Relaxed structures: Fm-3m NdS(100) on R-3m NaYS2(10-14)

2 cells of NdS(100) on 1 of NaYS2(10-14), with [011] along [1-210]; the film is strained by −1.5% and −2.4% in the plane and +0.5% along its normal. The learned potential PET-MAD placed the film on the substrate, for up to three pairs of terminations. DFT then relaxed up to 6 Å on each side of the interface, with the rest of the substrate held and the rest of the film rigid, and the same atoms of each slab alone.

The interface (7 Na, 10 Nd, 24 S and 7 Y atoms), relaxed in r2SCAN+rVV10:
48
Lattice="3.9587 0 0 0 7.9919 0 0 0 46.08" pbc="T T F"
S 1.982 6.346 7.069
Na 0.003 4.247 7.19
S 1.98 2.053 7.267
Y 0.002 0.126 7.353
S 0 0.292 9.993
Y 1.979 2.21 9.998
Na 1.978 6.169 9.986
S 3.958 4.085 10.088
Na 0 0.148 12.829
S 1.979 2.248 12.759
Y 0 4.144 12.829
S 1.979 6.041 12.9
Na 1.979 2.109 15.642
S 0 4.208 15.571
Y 1.979 6.105 15.642
S 0 0.01 15.712
S 1.979 6.169 18.383
Y 0 0.074 18.454
S 1.979 1.971 18.525
Na 0 4.07 18.454
S 0 0.139 21.193
Y 1.979 2.033 21.28
Na 1.98 6.018 21.271
S 0 3.913 21.359
Na 0 7.931 24.032
S 1.979 2.075 24.059
Y 0 4.029 24.107
S 1.979 5.883 24.128
S 0 3.974 26.854
S 0 7.974 26.884
Nd 1.98 1.969 27.021
Nd 1.98 5.982 27.024
S 1.98 1.974 29.83
Nd 0 3.974 29.79
S 1.98 5.976 29.839
Nd 0 7.972 29.821
Nd 1.98 1.978 32.662
S 0.001 3.975 32.662
Nd 1.98 5.973 32.662
S 0.001 7.971 32.662
S 1.979 1.983 35.614
Nd 0 3.98 35.633
S 1.979 5.979 35.614
Nd 0 7.976 35.633
Nd 1.98 1.985 38.465
Nd 1.98 5.981 38.465
S 0.001 3.984 38.746
S 0.001 7.98 38.746

The strained slab of Fm-3m NdS(100) alone (10 Nd and 10 S atoms), relaxed in r2SCAN+rVV10:
20
Lattice="3.9587 0 0 0 7.9919 0 0 0 25.6" pbc="T T F"
S 0.004 3.988 6.896
S 0.004 7.984 6.896
Nd 1.983 1.99 7.277
Nd 1.983 5.986 7.277
Nd 0.005 3.986 9.917
Nd 0.005 7.982 9.918
S 1.984 1.988 9.992
S 1.984 5.984 9.992
Nd 1.985 1.987 12.801
S 0.005 3.985 12.801
Nd 1.985 5.983 12.801
S 0.005 7.981 12.801
S 1.983 1.992 15.753
Nd 0.005 3.989 15.772
S 1.983 5.988 15.753
Nd 0.005 7.985 15.772
Nd 1.984 1.994 18.603
Nd 1.984 5.99 18.603
S 0.006 3.993 18.885
S 0.006 7.989 18.885
